Relaxed surfaces of Si3Li6Ge3Rh4Pt8 (C2/m)

Miller indices refer to the conventional cell with roughly a = 14.3 Å, b = 5.7 Å, c = 8.6 Å, beta = 116.7°. A slab's termination, or an adsorbate's site, needn't be the most stable one. Unless it was free, the lattice is the bulk crystal's, which may come from another functional.

A (100) slab (6 Ge, 12 Li, 16 Pt, 8 Rh and 6 Si atoms), relaxed in RPBE:
48
Lattice="5.7603 0 0 0 8.7116 0 0 0 25.2915" pbc="T T F"
Li 0 2.216 6.568
Li 0 6.56 6.649
Ge 2.88 6.559 7.302
Pt 1.473 0.091 7.388
Pt 4.287 0.091 7.388
Pt 1.493 4.315 7.388
Pt 4.267 4.315 7.388
Si 2.88 2.207 7.457
Si 0 0.082 9.347
Li 2.88 0.085 9.426
Rh 1.394 2.221 9.407
Rh 4.366 2.221 9.407
Ge 0 4.454 9.423
Rh 1.411 6.64 9.406
Rh 4.349 6.64 9.406
Li 2.88 4.44 9.504
Si 2.88 6.78 11.365
Pt 1.421 0.173 11.466
Pt 4.339 0.173 11.466
Ge 2.88 2.413 11.451
Li 0 6.781 11.542
Li 0 2.429 11.647
Pt 1.432 4.693 11.642
Pt 4.328 4.693 11.642
Li 2.88 0.622 13.644
Pt 1.448 7.07 13.649
Pt 4.312 7.07 13.649
Li 2.88 4.982 13.75
Ge 0 0.639 13.841
Pt 1.459 2.878 13.825
Pt 4.302 2.878 13.825
Si 0 4.983 13.927
Li 0 7.323 15.788
Rh 1.486 0.83 15.885
Rh 4.275 0.83 15.885
Li 0 2.966 15.865
Si 2.88 2.97 15.944
Rh 1.469 5.123 15.885
Rh 4.291 5.123 15.885
Ge 2.88 7.31 15.868
Si 0 0.844 17.835
Pt 1.407 2.961 17.904
Pt 4.353 2.961 17.904
Pt 1.387 7.448 17.904
Pt 4.373 7.448 17.904
Ge 0 5.204 17.99
Li 2.88 5.203 18.642
Li 2.88 0.835 18.723

A (100) slab with O added as an adsorbate (6 Ge, 12 Li, 1 O, 16 Pt, 8 Rh and 6 Si atoms), relaxed in RPBE with the first 32 atoms held:
49
Lattice="5.7603 0 0 0 8.7116 0 0 0 25.2915" pbc="T T F"
Li 0 2.216 5.318
Li 0 6.56 5.399
Pt 1.473 0.091 6.138
Pt 4.287 0.091 6.138
Pt 1.493 4.315 6.138
Pt 4.267 4.315 6.138
Ge 2.88 6.559 6.052
Si 2.88 2.207 6.207
Si 0 0.082 8.097
Li 2.88 0.085 8.176
Rh 1.394 2.221 8.157
Rh 4.366 2.221 8.157
Ge 0 4.454 8.173
Rh 1.411 6.64 8.156
Rh 4.349 6.64 8.156
Li 2.88 4.44 8.254
Si 2.88 6.78 10.115
Pt 1.421 0.173 10.216
Pt 4.339 0.173 10.216
Ge 2.88 2.413 10.201
Li 0 6.781 10.292
Li 0 2.429 10.397
Pt 1.432 4.693 10.392
Pt 4.328 4.693 10.392
Li 2.88 0.622 12.394
Pt 1.448 7.07 12.399
Pt 4.312 7.07 12.399
Li 2.88 4.982 12.5
Ge 0 0.639 12.591
Pt 1.459 2.878 12.575
Pt 4.302 2.878 12.575
Si 0 4.983 12.677
Li 0.002 7.354 14.537
Li 0.001 2.993 14.614
Rh 1.475 5.117 14.621
Rh 4.284 5.175 14.612
Ge 2.901 7.38 14.57
Rh 1.484 0.867 14.672
Rh 4.301 0.892 14.722
Si 2.86 2.987 14.678
Pt 4.308 3.109 16.604
Pt 1.388 3.186 16.643
Pt 1.464 7.36 16.604
Si 0.067 0.726 16.666
Ge 5.728 5.302 16.72
Pt 4.364 7.49 16.678
Li 2.907 5.247 17.472
Li 2.704 0.897 17.664
O 0.877 1.455 17.942

A (100) slab with O added as an adsorbate (6 Ge, 12 Li, 1 O, 16 Pt, 8 Rh and 6 Si atoms), relaxed in RPBE with the first 32 atoms held:
49
Lattice="5.7603 0 0 0 8.7116 0 0 0 25.2915" pbc="T T F"
Li 0 2.216 5.318
Li 0 6.56 5.399
Pt 1.473 0.091 6.138
Pt 4.287 0.091 6.138
Pt 1.493 4.315 6.138
Pt 4.267 4.315 6.138
Ge 2.88 6.559 6.052
Si 2.88 2.207 6.207
Si 0 0.082 8.097
Li 2.88 0.085 8.176
Rh 1.394 2.221 8.157
Rh 4.366 2.221 8.157
Ge 0 4.454 8.173
Rh 1.411 6.64 8.156
Rh 4.349 6.64 8.156
Li 2.88 4.44 8.254
Si 2.88 6.78 10.115
Pt 1.421 0.173 10.216
Pt 4.339 0.173 10.216
Ge 2.88 2.413 10.201
Li 0 6.781 10.292
Li 0 2.429 10.397
Pt 1.432 4.693 10.392
Pt 4.328 4.693 10.392
Li 2.88 0.622 12.394
Pt 1.448 7.07 12.399
Pt 4.312 7.07 12.399
Li 2.88 4.982 12.5
Ge 0 0.639 12.591
Pt 1.459 2.878 12.575
Pt 4.302 2.878 12.575
Si 0 4.983 12.677
Li 0 7.363 14.544
Li 0 2.999 14.6
Rh 1.477 5.155 14.613
Rh 4.284 5.155 14.613
Ge 2.88 7.382 14.561
Rh 1.477 0.899 14.706
Rh 4.284 0.899 14.706
Si 2.88 3.009 14.699
Si 0 0.666 16.628
Pt 1.402 3.195 16.617
Pt 4.358 3.195 16.617
Ge 0 5.357 16.711
Pt 1.454 7.445 16.652
Pt 4.306 7.445 16.652
Li 2.88 0.955 17.449
Li 2.88 5.247 17.491
O 0 1.715 17.918

A (100) slab with CO added as an adsorbate (1 C, 6 Ge, 12 Li, 1 O, 16 Pt, 8 Rh and 6 Si atoms), relaxed in RPBE with the first 32 atoms held:
50
Lattice="5.7603 0 0 0 8.7116 0 0 0 25.2915" pbc="T T F"
Li 0 2.216 5.318
Li 0 6.56 5.399
Pt 1.473 0.091 6.138
Pt 4.287 0.091 6.138
Pt 1.493 4.315 6.138
Pt 4.267 4.315 6.138
Ge 2.88 6.559 6.052
Si 2.88 2.207 6.207
Si 0 0.082 8.097
Li 2.88 0.085 8.176
Rh 1.394 2.221 8.157
Rh 4.366 2.221 8.157
Ge 0 4.454 8.173
Rh 1.411 6.64 8.156
Rh 4.349 6.64 8.156
Li 2.88 4.44 8.254
Si 2.88 6.78 10.115
Pt 1.421 0.173 10.216
Pt 4.339 0.173 10.216
Ge 2.88 2.413 10.201
Li 0 6.781 10.292
Li 0 2.429 10.397
Pt 1.432 4.693 10.392
Pt 4.328 4.693 10.392
Li 2.88 0.622 12.394
Pt 1.448 7.07 12.399
Pt 4.312 7.07 12.399
Li 2.88 4.982 12.5
Ge 0 0.639 12.591
Pt 1.459 2.878 12.575
Pt 4.302 2.878 12.575
Si 0 4.983 12.677
Rh 1.483 0.79 14.647
Rh 4.277 0.79 14.647
Li 0 2.964 14.589
Rh 1.472 5.156 14.64
Rh 4.288 5.156 14.64
Li 0 7.323 14.587
Ge 2.88 7.315 14.613
Si 2.88 2.971 14.683
Si 0 0.872 16.584
Pt 1.398 2.964 16.618
Pt 4.361 2.964 16.618
Ge 0 5.166 16.719
Pt 1.434 7.462 16.845
Pt 4.326 7.462 16.846
Li 2.88 5.083 17.379
Li 2.88 0.986 17.508
C 2.88 7.385 18.329
O 2.88 7.407 19.518

A (100) slab with CO added as an adsorbate (1 C, 6 Ge, 12 Li, 1 O, 16 Pt, 8 Rh and 6 Si atoms), relaxed in RPBE with the first 32 atoms held:
50
Lattice="5.7603 0 0 0 8.7116 0 0 0 25.2915" pbc="T T F"
Li 0 2.216 5.318
Li 0 6.56 5.399
Pt 1.473 0.091 6.138
Pt 4.287 0.091 6.138
Pt 1.493 4.315 6.138
Pt 4.267 4.315 6.138
Ge 2.88 6.559 6.052
Si 2.88 2.207 6.207
Si 0 0.082 8.097
Li 2.88 0.085 8.176
Rh 1.394 2.221 8.157
Rh 4.366 2.221 8.157
Ge 0 4.454 8.173
Rh 1.411 6.64 8.156
Rh 4.349 6.64 8.156
Li 2.88 4.44 8.254
Si 2.88 6.78 10.115
Pt 1.421 0.173 10.216
Pt 4.339 0.173 10.216
Ge 2.88 2.413 10.201
Li 0 6.781 10.292
Li 0 2.429 10.397
Pt 1.432 4.693 10.392
Pt 4.328 4.693 10.392
Li 2.88 0.622 12.394
Pt 1.448 7.07 12.399
Pt 4.312 7.07 12.399
Li 2.88 4.982 12.5
Ge 0 0.639 12.591
Pt 1.459 2.878 12.575
Pt 4.302 2.878 12.575
Si 0 4.983 12.677
Rh 4.275 0.835 14.623
Li 0.005 2.986 14.602
Rh 4.278 5.155 14.613
Li 0.048 7.344 14.573
Ge 2.897 7.333 14.63
Rh 1.486 0.798 14.674
Si 2.871 2.984 14.684
Rh 1.465 5.187 14.663
Si 5.738 0.94 16.562
Pt 1.399 3.002 16.642
Pt 4.331 2.994 16.633
Ge 5.706 5.173 16.691
Pt 4.476 7.494 16.658
Pt 1.534 7.576 16.933
Li 2.897 5.209 17.304
Li 2.964 0.959 17.47
C 1.847 7.363 18.776
O 1.974 7.286 19.931
